Relaxed crystal structures

BaNb4O6 (P4/mmm), relaxed in r2SCAN:
{"group": "P4/mmm", "cell": {"a": 4.193, "c": 8.215}, "sites": [["Ba", "1a", 0, 0, 0], ["Nb", "2e", 0, 0.5, 0.5], ["Nb", "2h", 0.5, 0.5, 0.2536], ["O", "1b", 0, 0, 0.5], ["O", "1c", 0.5, 0.5, 0], ["O", "4i", 0, 0.5, 0.243]]}

BaNb5O8 (P4/m), relaxed in r2SCAN:
{"group": "P4/m", "cell": {"a": 6.623, "c": 4.118}, "sites": [["Ba", "1a", 0, 0, 0], ["Nb", "1c", 0.5, 0.5, 0], ["Nb", "4k", 0.2118, 0.4008, 0.5], ["O", "4j", 0.2043, 0.3865, 0], ["O", "4k", 0.0991, 0.6982, 0.5]]}

Ba2Nb5O9 (P4/mmm), relaxed in r2SCAN:
{"group": "P4/mmm", "cell": {"a": 4.179, "c": 12.246}, "sites": [["Ba", "2g", 0, 0, 0.1681], ["Nb", "1c", 0.5, 0.5, 0], ["Nb", "2e", 0, 0.5, 0.5], ["Nb", "2h", 0.5, 0.5, 0.337], ["O", "1b", 0, 0, 0.5], ["O", "2f", 0, 0.5, 0], ["O", "2h", 0.5, 0.5, 0.1606], ["O", "4i", 0, 0.5, 0.3273]]}

NbO2 (P42/mnm), relaxed in r2SCAN:
{"group": "P4_2/mnm", "cell": {"a": 4.94, "c": 2.895}, "sites": [["Nb", "2a", 0, 0, 0], ["O", "4f", 0.2873, 0.2873, 0]]}

Ba3O (Cmme), relaxed in r2SCAN:
{"group": "Cmme", "cell": {"a": 6.402, "b": 20.542, "c": 6.749}, "sites": [["Ba", "4g", 0, 0.25, 0.2511], ["Ba", "8m", 0, 0.0663, 0.8018], ["O", "4a", 0.25, 0, 0]]}
